Relaxed structures from a DFT study of the aqueous cleavage of the P-O bond of PO(OH)2-OSi(OH)3 (a cluster model of phosphosilicate glass) by acid hydrolysis with H3O⁺; 3 further explicit waters

They can include metastable forms and fragments. Learned potentials proposed many of the starting structures.

The reactants' complex (14 H, 11 O, 1 P and 1 Si atoms, charge +1, singlet), relaxed in B3LYP-D4 in a continuum of water:
27
pbc="F F F"
O 1.131 2.098 1.086
P 0.048 1.121 1.371
O 0.498 -0.095 2.261
O -1.16 1.754 2.115
O -0.492 0.514 0.028
Si -1.086 -0.732 -0.863
O -0.117 -1.998 -0.515
O -2.65 -0.943 -0.521
O -0.867 -0.385 -2.443
O 2.283 -1.386 0.726
O -3.344 0.335 1.813
O 2.82 0.86 -0.523
O 1.758 0.676 -2.827
H 1.245 -0.627 1.861
H -2.027 1.23 2.066
H -0.251 -2.852 -0.956
H -2.997 -0.553 0.32
H -1.52 0.163 -2.908
H 1.576 -1.834 0.21
H 2.926 -2.064 0.985
H 2.748 -0.057 -0.101
H -3.537 -0.252 2.564
H -4.136 0.891 1.713
H 2.373 0.803 -1.461
H 2.237 1.451 0.056
H 1.703 1.539 -3.269
H 0.835 0.343 -2.788

The products' complex (14 H, 11 O, 1 P and 1 Si atoms, charge +1, singlet), relaxed in B3LYP-D4 in a continuum of water:
27
pbc="F F F"
O 0.111 2.741 -0.301
P 0.092 2.245 1.176
O -0.314 3.561 1.932
O 1.554 1.953 1.663
O 0.121 -1.477 1.103
Si 1.425 -1.567 0.138
O 1.1 -1.316 -1.455
O 2.032 -3.051 0.401
O 2.411 -0.321 0.572
O -2.445 0.294 -0.468
O -0.813 1.072 1.399
O -2.388 -2.191 0.039
O -0.458 0.888 -2.06
H -0.325 3.508 2.905
H 1.936 1.093 1.319
H 0.764 -2.052 -1.991
H 2.729 -3.407 -0.171
H 3.176 -0.101 0.017
H -2.482 -0.736 -0.332
H -2.329 -2.773 -0.736
H -1.931 0.65 0.33
H -0.243 -0.576 1.298
H 0.156 0.119 -1.978
H -0.077 2.047 -1.015
H -1.494 -2.201 0.446
H -0.499 1.124 -3.001
H -1.811 0.474 -1.232

An intermediate (14 H, 11 O, 1 P and 1 Si atoms, charge +1, singlet), relaxed in B3LYP-D4 in a continuum of water:
27
pbc="F F F"
O 0.534 -2.17 -0.179
P 1.599 -1.041 0.173
O 2.867 -2.084 -0.226
O 2.017 0.008 -1.004
O 0.391 0.025 0.605
Si -0.324 1.16 1.473
O -0.459 2.437 0.443
O -1.779 0.505 1.856
O 0.471 1.713 2.781
O 0.121 1.595 -1.991
O 2.246 -0.856 1.633
O -2.052 -1.438 -0.129
O -1.726 -0.02 -2.433
H 2.66 -2.651 -0.985
H 2.779 -0.3 -1.524
H -0.785 3.303 0.732
H -2.436 1.015 2.355
H 0.565 1.151 3.566
H -0.13 2.079 -1.149
H -0.422 -1.887 -0.113
H 0.901 1.023 -1.729
H 3.038 -1.409 1.749
H -2.195 -0.841 0.638
H -2.724 -2.134 -0.068
H -0.681 0.924 -2.197
H -1.92 -0.532 -1.605
H -2.555 0.424 -2.674
